Relaxed structures: P63/mcm Ti5Si3(10-10) on F-43m GaSb(110)

2 cells of Ti5Si3(10-10) on 3 of GaSb(110), with [1-210] along [1-1-2]; the film is strained by +3.7% and +0.6% in the plane and −0.9% along its normal. The learned potential PET-MAD placed the film on the substrate, for up to three pairs of terminations. DFT then relaxed up to 6 Å on each side of the interface, with the rest of the substrate held and the rest of the film rigid, and the same atoms of each slab alone.

The interface (33 Ga, 33 Sb, 24 Si and 40 Ti atoms), relaxed in r2SCAN+rVV10:
130
Lattice="4.3202 6.1097 0 -8.6404 6.1097 0 0 0 48" pbc="T T F"
Sb -2.166 1.736 6.53
Sb -6.486 7.846 6.53
Sb -2.166 7.846 6.53
Ga -0.007 0.458 7.31
Ga -4.328 6.568 7.31
Ga -0.007 6.568 7.31
Ga -2.155 3.026 8.868
Ga -6.476 9.136 8.868
Ga -2.156 9.136 8.868
Sb -4.317 4.568 8.996
Sb 0.003 4.568 8.996
Sb -4.317 10.677 8.996
Ga 0.003 0.015 11.139
Sb -2.157 1.552 11.103
Ga -4.317 6.124 11.139
Ga 0.003 6.124 11.139
Sb -6.477 7.662 11.103
Sb -2.157 7.662 11.103
Ga -2.16 3.055 13.285
Ga 2.16 3.055 13.285
Sb -4.32 4.582 13.285
Sb 0 4.582 13.285
Ga -2.16 9.165 13.285
Sb -4.32 10.692 13.285
Ga 0 0 15.445
Sb -2.16 1.527 15.445
Ga -4.32 6.11 15.445
Ga 0 6.11 15.445
Sb -6.48 7.637 15.445
Sb -2.16 7.637 15.445
Ga -2.16 3.055 17.605
Ga 2.16 3.055 17.605
Sb -4.32 4.582 17.605
Sb 0 4.582 17.605
Ga -2.16 9.165 17.605
Sb -4.32 10.692 17.605
Ga 0 0 19.765
Sb -2.16 1.527 19.765
Ga -4.32 6.11 19.765
Ga 0 6.11 19.765
Sb -6.48 7.637 19.765
Sb -2.16 7.637 19.765
Ga -2.16 3.055 21.925
Ga 2.16 3.055 21.925
Sb -4.32 4.582 21.925
Sb 0 4.582 21.925
Ga -2.16 9.165 21.925
Sb -4.32 10.692 21.925
Ga -4.308 6.141 24.048
Sb -6.503 7.609 24.035
Ga -0.02 6.093 24.105
Sb 2.151 7.595 24.064
Sb -2.145 7.652 24.075
Ga -4.329 12.17 24.118
Ga 2.165 3.078 26.117
Ga -2.169 3.015 26.2
Sb -4.263 4.656 26.214
Ga -2.111 9.244 26.178
Sb -0.017 4.575 26.295
Sb -4.328 10.686 26.319
Sb -6.715 7.651 28.232
Ga -4.262 6.191 28.373
Sb 1.951 7.692 28.458
Sb -1.766 7.898 28.474
Ga -4.328 11.836 28.748
Ga -0.772 5.205 28.786
Ti 1.713 3.242 30.488
Ti -1.621 3.282 30.509
Ti -5.945 6.264 30.491
Ti -2.677 6.271 30.478
Ti 0.069 7.843 30.747
Ti 2.261 6.266 30.767
Ti -2.131 9.337 30.898
Si -4.09 4.298 31.238
Si -4.498 8.26 31.245
Ti -4.247 10.855 31.152
Si 0.209 1.307 31.312
Si -0.112 5.248 31.31
Si -2.315 2.078 32.642
Si -1.805 7.367 32.644
Si 2.388 4.372 32.692
Si -6.588 5.149 32.716
Ti -2.108 4.748 32.987
Ti -4.241 6.296 33.015
Ti -6.431 7.818 33.002
Ti 0.044 3.257 33.051
Ti 0.599 6.309 33.619
Ti 3.847 6.263 33.615
Ti -0.47 9.315 33.596
Ti -3.711 9.352 33.61
Si 0.673 1.792 35.17
Ti -2.086 2.492 35.152
Ti 2.163 3.977 35.171
Si -0.58 4.684 35.17
Si -3.645 4.847 35.159
Ti -6.377 5.559 35.18
Ti -2.126 7.025 35.153
Si -4.882 7.732 35.161
Ti 0.598 6.295 36.77
Ti 3.828 6.285 36.769
Ti -3.722 9.35 36.77
Ti -0.492 9.34 36.769
Ti 0.052 3.235 37.291
Ti -2.108 4.761 37.294
Ti -4.268 6.29 37.291
Ti -6.428 7.816 37.294
Si -2.335 2.147 37.663
Si 2.441 4.321 37.663
Si -6.655 5.202 37.663
Si -1.879 7.375 37.663
Si 0.287 1.276 39.048
Si -4.033 4.33 39.048
Si -0.181 5.193 39.046
Si -4.501 8.248 39.046
Ti 2.213 6.289 39.403
Ti 0.054 7.815 39.403
Ti -2.107 9.344 39.403
Ti -4.267 10.87 39.403
Ti -1.567 3.232 39.939
Ti 1.675 3.237 39.939
Ti -5.887 6.287 39.939
Ti -2.645 6.291 39.939
Ti -0.055 0.789 41.46
Ti -4.375 3.844 41.46
Si 2.787 4.814 41.522
Ti 0.159 5.681 41.458
Si 1.641 7.768 41.522
Si -1.533 7.868 41.522
Ti -4.161 8.736 41.458
Si -2.679 10.823 41.522

The strained slab of P63/mcm Ti5Si3(10-10) alone (24 Si and 40 Ti atoms), relaxed in r2SCAN+rVV10:
64
Lattice="4.3202 6.1097 0 -8.6404 6.1097 0 0 0 24" pbc="T T F"
Ti -1.652 3.118 6.554
Ti 1.728 3.317 6.555
Ti -5.973 6.172 6.554
Ti -2.593 6.372 6.555
Si 0.263 1.244 6.889
Si -4.058 4.298 6.889
Si -0.187 5.191 6.887
Si -4.507 8.245 6.886
Ti 2.197 6.272 7.019
Ti 0.037 7.799 7.019
Ti -2.123 9.327 7.019
Ti -4.283 10.854 7.019
Si -2.377 2.095 8.728
Si 2.451 4.34 8.728
Si -6.697 5.15 8.728
Si -1.869 7.395 8.728
Ti 0.037 3.217 8.897
Ti -2.122 4.745 8.896
Ti -4.283 6.272 8.897
Ti -6.442 7.8 8.896
Ti 0.543 6.224 9.463
Ti 3.852 6.321 9.464
Ti -3.777 9.279 9.463
Ti -0.469 9.376 9.464
Si 0.647 1.787 11.099
Ti -2.089 2.501 11.148
Ti 2.164 3.934 11.148
Si -0.572 4.648 11.099
Si -3.673 4.842 11.099
Ti -6.409 5.555 11.148
Ti -2.156 6.989 11.148
Si -4.893 7.703 11.099
Ti 0.583 6.277 12.72
Ti 3.813 6.268 12.719
Ti -3.737 9.332 12.72
Ti -0.507 9.322 12.719
Ti 0.037 3.217 13.241
Ti -2.123 4.743 13.243
Ti -4.283 6.272 13.241
Ti -6.443 7.798 13.243
Si -2.35 2.13 13.613
Si 2.426 4.303 13.613
Si -6.67 5.184 13.613
Si -1.894 7.358 13.613
Si 0.272 1.258 14.997
Si -4.048 4.313 14.997
Si -0.196 5.175 14.996
Si -4.517 8.23 14.996
Ti 2.198 6.271 15.353
Ti 0.038 7.798 15.353
Ti -2.122 9.326 15.353
Ti -4.282 10.853 15.353
Ti -1.583 3.215 15.889
Ti 1.66 3.219 15.888
Ti -5.903 6.27 15.889
Ti -2.66 6.274 15.888
Ti -0.07 0.772 17.41
Ti -4.39 3.827 17.41
Ti 0.144 5.663 17.408
Ti -4.176 8.718 17.408
Si 2.772 4.796 17.471
Si 1.626 7.75 17.471
Si -1.549 7.851 17.471
Si -2.694 10.805 17.471

The interface (33 Ga, 33 Sb, 24 Si and 40 Ti atoms), relaxed in r2SCAN+rVV10:
130
Lattice="4.3202 6.1097 0 -8.6404 6.1097 0 0 0 48" pbc="T T F"
Sb -2.166 1.736 6.835
Sb -6.486 7.846 6.835
Sb -2.166 7.846 6.835
Ga -0.007 0.458 7.615
Ga -4.328 6.568 7.615
Ga -0.007 6.568 7.615
Ga -2.155 3.026 9.173
Ga -6.476 9.136 9.173
Ga -2.156 9.136 9.173
Sb -4.317 4.568 9.301
Sb 0.003 4.568 9.301
Sb -4.317 10.677 9.301
Ga 0.003 0.015 11.444
Sb -2.157 1.552 11.408
Ga -4.317 6.124 11.444
Ga 0.003 6.124 11.444
Sb -6.477 7.662 11.408
Sb -2.157 7.662 11.408
Ga -2.16 3.055 13.589
Ga 2.16 3.055 13.589
Sb -4.32 4.582 13.589
Sb 0 4.582 13.589
Ga -2.16 9.165 13.589
Sb -4.32 10.692 13.589
Ga 0 0 15.75
Sb -2.16 1.527 15.75
Ga -4.32 6.11 15.75
Ga 0 6.11 15.75
Sb -6.48 7.637 15.75
Sb -2.16 7.637 15.75
Ga -2.16 3.055 17.91
Ga 2.16 3.055 17.91
Sb -4.32 4.582 17.91
Sb 0 4.582 17.91
Ga -2.16 9.165 17.91
Sb -4.32 10.692 17.91
Ga 0 0 20.07
Sb -2.16 1.527 20.07
Ga -4.32 6.11 20.07
Ga 0 6.11 20.07
Sb -6.48 7.637 20.07
Sb -2.16 7.637 20.07
Ga -2.16 3.055 22.23
Ga 2.16 3.055 22.23
Sb -4.32 4.582 22.23
Sb 0 4.582 22.23
Ga -2.16 9.165 22.23
Sb -4.32 10.692 22.23
Ga -0.001 0.028 24.333
Sb -6.465 7.593 24.304
Sb 2.118 7.593 24.285
Sb -2.175 7.644 24.44
Ga -4.32 6.034 24.505
Ga -0.041 6.068 24.467
Ga -2.182 3.265 26.179
Sb -4.348 10.672 26.432
Ga -6.457 8.973 26.545
Ga -2.092 9.261 26.565
Sb 0.048 4.521 26.706
Sb -4.293 4.732 26.906
Ga -5.763 7.089 28.151
Sb 1.921 7.71 28.231
Ga -8.458 6.288 28.383
Sb -2.465 7.8 28.828
Ga -0.387 4.763 29.431
Sb 2.199 3.382 29.542
Ti -4.1 5.683 30.027
Si -2.633 3.297 30.204
Si -6.83 6.136 30.234
Si -1.33 9.706 30.239
Ti -0.083 2.237 30.303
Si 2.795 6.167 30.331
Ti 0.037 7.285 30.268
Ti -3.995 10.161 30.265
Ti -5.862 7.868 31.83
Ti -2.569 7.926 31.82
Ti -1.498 4.802 31.859
Ti 1.568 4.793 31.929
Ti 0.12 0.196 32.324
Ti -2.092 1.713 32.309
Ti -4.187 3.305 32.306
Ti -6.363 4.806 32.371
Si -3.961 5.933 32.637
Si -0.197 6.817 32.737
Si -4.432 9.807 32.74
Si 0.289 2.786 32.769
Si -2.271 3.676 34.098
Si 2.51 5.884 34.108
Si -6.629 6.779 34.097
Si -1.798 8.935 34.101
Ti 2.257 3.272 34.459
Ti 0.092 4.805 34.455
Ti -2.081 6.315 34.476
Ti -4.214 7.853 34.46
Ti -0.459 1.719 35.044
Ti -4.745 4.81 34.968
Ti 0.653 7.853 35.015
Ti -3.66 10.916 35.019
Si 0.706 3.37 36.597
Ti -2.054 4.062 36.598
Ti 2.244 5.537 36.598
Si -0.518 6.231 36.597
Si -3.615 6.425 36.597
Ti -6.374 7.117 36.598
Ti -2.076 8.592 36.598
Si -4.838 9.286 36.597
Ti -0.439 1.755 38.181
Ti -4.759 4.81 38.181
Ti 0.625 7.841 38.185
Ti -3.695 10.895 38.185
Ti 2.253 3.27 38.774
Ti 0.094 4.798 38.771
Ti -2.067 6.325 38.774
Ti -4.226 7.853 38.771
Si -2.314 3.683 39.036
Si 2.502 5.914 39.036
Si -6.635 6.738 39.036
Si -1.818 8.969 39.036
Si 0.33 2.842 40.619
Si -3.99 5.897 40.619
Si -0.142 6.753 40.623
Si -4.463 9.807 40.623
Ti 0.093 0.216 40.768
Ti -2.066 1.744 40.767
Ti -4.227 3.271 40.768
Ti -6.386 4.798 40.767
Ti -1.584 4.722 41.202
Ti 1.768 4.875 41.202
Ti -5.904 7.777 41.202
Ti -2.552 7.93 41.202

The strained slab of P63/mcm Ti5Si3(10-10) alone (24 Si and 40 Ti atoms), relaxed in r2SCAN+rVV10:
64
Lattice="4.3202 6.1097 0 -8.6404 6.1097 0 0 0 24" pbc="T T F"
Si -2.665 3.187 6.473
Si -6.987 6.241 6.473
Si 2.862 6.419 6.473
Si -1.461 9.473 6.473
Ti 0.026 2.411 6.561
Ti -4.296 5.463 6.56
Ti 0.17 7.196 6.561
Ti -4.151 10.249 6.561
Ti -1.533 4.787 8.078
Ti 1.729 4.817 8.077
Ti -5.855 7.843 8.078
Ti -2.592 7.872 8.078
Ti 0.097 0.22 8.605
Ti -2.063 1.748 8.605
Ti -4.223 3.275 8.605
Ti -6.383 4.802 8.605
Si 0.337 2.852 8.982
Si -3.983 5.907 8.982
Si -0.142 6.753 8.982
Si -4.463 9.808 8.982
Si -2.297 3.707 10.366
Si 2.491 5.897 10.366
Si -6.617 6.762 10.366
Si -1.829 8.953 10.366
Ti 2.257 3.275 10.738
Ti 0.097 4.803 10.741
Ti -2.063 6.33 10.738
Ti -4.223 7.857 10.74
Ti -0.447 1.741 11.279
Ti -4.767 4.796 11.279
Ti 0.642 7.864 11.28
Ti -3.678 10.919 11.28
Si 0.708 3.372 12.865
Ti -2.051 4.064 12.866
Ti 2.247 5.54 12.865
Si -0.516 6.234 12.865
Si -3.612 6.427 12.865
Ti -6.371 7.119 12.866
Ti -2.073 8.595 12.865
Si -4.836 9.288 12.865
Ti -0.436 1.758 14.449
Ti -4.756 4.812 14.449
Ti 0.628 7.843 14.453
Ti -3.692 10.898 14.453
Ti 2.256 3.272 15.041
Ti 0.097 4.801 15.039
Ti -2.064 6.327 15.041
Ti -4.224 7.856 15.039
Si -2.312 3.685 15.304
Si 2.505 5.916 15.304
Si -6.632 6.74 15.304
Si -1.815 8.971 15.304
Si 0.333 2.844 16.887
Si -3.987 5.899 16.887
Si -0.14 6.755 16.891
Si -4.46 9.81 16.891
Ti 0.096 0.219 17.036
Ti -2.063 1.746 17.035
Ti -4.224 3.273 17.036
Ti -6.383 4.801 17.035
Ti -1.581 4.724 17.47
Ti 1.771 4.877 17.47
Ti -5.901 7.779 17.47
Ti -2.549 7.932 17.47

The interface (33 Ga, 33 Sb, 24 Si and 40 Ti atoms), relaxed in r2SCAN+rVV10:
130
Lattice="4.3202 6.1097 0 -8.6404 6.1097 0 0 0 50.4" pbc="T T F"
Sb -2.166 1.736 7.695
Sb -6.486 7.846 7.695
Sb -2.166 7.846 7.695
Ga -0.007 0.458 8.475
Ga -4.328 6.568 8.475
Ga -0.007 6.568 8.475
Ga -2.155 3.026 10.032
Ga -6.476 9.136 10.032
Ga -2.156 9.136 10.032
Sb -4.317 4.568 10.16
Sb 0.003 4.568 10.16
Sb -4.317 10.677 10.16
Ga 0.003 0.015 12.303
Sb -2.157 1.552 12.267
Ga -4.317 6.124 12.303
Ga 0.003 6.124 12.303
Sb -6.477 7.662 12.267
Sb -2.157 7.662 12.267
Ga -2.16 3.055 14.449
Ga 2.16 3.055 14.449
Sb -4.32 4.582 14.449
Sb 0 4.582 14.449
Ga -2.16 9.165 14.449
Sb -4.32 10.692 14.449
Ga 0 0 16.609
Sb -2.16 1.527 16.609
Ga -4.32 6.11 16.609
Ga 0 6.11 16.609
Sb -6.48 7.637 16.609
Sb -2.16 7.637 16.609
Ga -2.16 3.055 18.769
Ga 2.16 3.055 18.769
Sb -4.32 4.582 18.769
Sb 0 4.582 18.769
Ga -2.16 9.165 18.769
Sb -4.32 10.692 18.769
Ga 0 0 20.929
Sb -2.16 1.527 20.929
Ga -4.32 6.11 20.929
Ga 0 6.11 20.929
Sb -6.48 7.637 20.929
Sb -2.16 7.637 20.929
Ga -2.16 3.055 23.09
Ga 2.16 3.055 23.09
Sb -4.32 4.582 23.09
Sb 0 4.582 23.09
Ga -2.16 9.165 23.09
Sb -4.32 10.692 23.09
Ga -8.629 6.119 25.211
Sb -2.149 7.64 25.245
Sb 2.141 7.575 25.189
Ga -4.314 6.114 25.273
Ga -0.031 6.075 25.254
Sb -6.48 7.649 25.268
Ga -2.256 2.977 27.309
Sb -4.298 10.662 27.323
Ga 2.097 3.131 27.385
Sb -0.129 4.567 27.428
Ga -2.086 9.195 27.378
Sb -4.276 4.648 27.5
Ga -8.605 6.086 29.402
Sb 2.073 7.522 29.484
Sb -2.511 7.946 29.731
Sb -6.696 8.025 29.741
Ga -0.139 5.834 29.758
Ga -3.247 5.198 29.888
Si -0.021 4.031 31.414
Si -4.48 7.026 31.4
Si -0.496 8.127 31.432
Si -4.834 10.929 31.437
Ti -0.365 1.465 31.67
Ti -2.464 3.135 31.663
Ti -6.873 6.032 31.683
Ti -4.74 4.529 31.947
Ti -1.839 5.959 32.134
Ti 1.298 6.138 32.098
Ti -6.308 9.098 32.248
Ti -3.041 9.06 32.34
Si -1.95 1.636 33.809
Si -7.446 7.502 33.834
Ti -0.355 3.786 33.866
Si -3.028 4.456 33.856
Si -6.369 4.713 33.889
Ti -4.689 6.844 33.871
Ti -0.429 8.458 33.896
Ti -4.736 11.542 33.87
Ti 1.231 6.122 35.434
Ti -6.317 9.153 35.434
Ti -1.997 6.125 35.456
Ti -3.102 9.162 35.473
Ti -4.688 4.581 35.917
Ti -0.384 1.526 35.961
Ti -2.531 3.038 35.989
Ti -6.867 6.12 36.005
Si -0.153 4.146 36.358
Si -4.473 7.201 36.358
Si -0.61 8.074 36.359
Si -4.93 11.129 36.359
Si -2.77 5.019 37.735
Si 2.009 7.201 37.735
Si -7.09 8.074 37.735
Si -2.312 10.256 37.735
Ti 1.778 4.582 38.108
Ti -0.382 6.11 38.11
Ti -2.542 7.637 38.108
Ti -4.702 9.164 38.11
Ti -0.929 3.042 38.634
Ti -4.154 3.069 38.632
Ti -8.474 6.124 38.632
Ti -5.249 6.096 38.634
Si 0.213 4.655 40.228
Ti -2.539 5.346 40.208
Ti 1.781 6.873 40.207
Si -0.975 7.567 40.227
Si -4.107 7.71 40.228
Ti -6.859 8.401 40.208
Ti -2.539 9.928 40.207
Si -5.295 10.621 40.227
Ti -4.168 3.05 41.867
Ti -0.918 3.071 41.873
Ti -8.489 6.105 41.867
Ti -5.238 6.126 41.873
Ti 1.779 4.586 42.308
Ti -0.388 6.111 42.301
Ti -2.542 7.641 42.308
Ti -4.708 9.166 42.301
Si -2.756 5.056 42.727
Si 1.982 7.176 42.724
Si -7.076 8.11 42.727
Si -2.338 10.231 42.724

The strained slab of P63/mcm Ti5Si3(10-10) alone (24 Si and 40 Ti atoms), relaxed in r2SCAN+rVV10:
64
Lattice="4.3202 6.1097 0 -8.6404 6.1097 0 0 0 25.6" pbc="T T F"
Si -0.166 4.1 7.117
Si -4.486 7.154 7.117
Si -0.601 8.063 7.117
Si -4.921 11.118 7.117
Ti -0.383 1.499 7.495
Ti -2.543 3.026 7.501
Ti -4.703 4.554 7.495
Ti -6.864 6.081 7.501
Ti -2 6.086 7.984
Ti 1.234 6.076 7.983
Ti -6.32 9.141 7.984
Ti -3.087 9.131 7.983
Si -1.95 1.566 9.594
Ti -0.412 3.754 9.631
Si -3.136 4.486 9.594
Si -6.27 4.621 9.594
Ti -4.732 6.809 9.631
Si -7.457 7.541 9.594
Ti -0.354 8.407 9.632
Ti -4.674 11.462 9.632
Ti -1.999 6.09 11.215
Ti 1.233 6.072 11.216
Ti -6.319 9.145 11.215
Ti -3.088 9.127 11.216
Ti -0.383 1.499 11.726
Ti -2.543 3.026 11.721
Ti -4.703 4.554 11.726
Ti -6.864 6.081 11.721
Si -0.155 4.117 12.113
Si -4.475 7.172 12.113
Si -0.612 8.045 12.114
Si -4.932 11.1 12.114
Si -2.772 4.99 13.491
Si 2.007 7.172 13.491
Si -7.092 8.045 13.491
Si -2.314 10.227 13.491
Ti 1.776 4.553 13.863
Ti -0.384 6.081 13.865
Ti -2.544 7.608 13.863
Ti -4.704 9.135 13.865
Ti -4.156 3.04 14.387
Ti -0.931 3.013 14.389
Ti -8.476 6.095 14.387
Ti -5.251 6.067 14.389
Si 0.211 4.626 15.983
Ti -2.541 5.317 15.963
Ti 1.779 6.844 15.962
Si -0.977 7.538 15.982
Si -4.109 7.681 15.983
Ti -6.861 8.372 15.963
Ti -2.542 9.899 15.962
Si -5.297 10.592 15.982
Ti -4.17 3.021 17.622
Ti -0.92 3.042 17.628
Ti -8.491 6.076 17.622
Ti -5.24 6.097 17.628
Ti 1.777 4.557 18.063
Ti -0.39 6.082 18.056
Ti -2.543 7.612 18.063
Ti -4.71 9.137 18.056
Si -2.758 5.027 18.482
Si 1.98 7.147 18.48
Si -7.078 8.081 18.482
Si -2.341 10.202 18.48
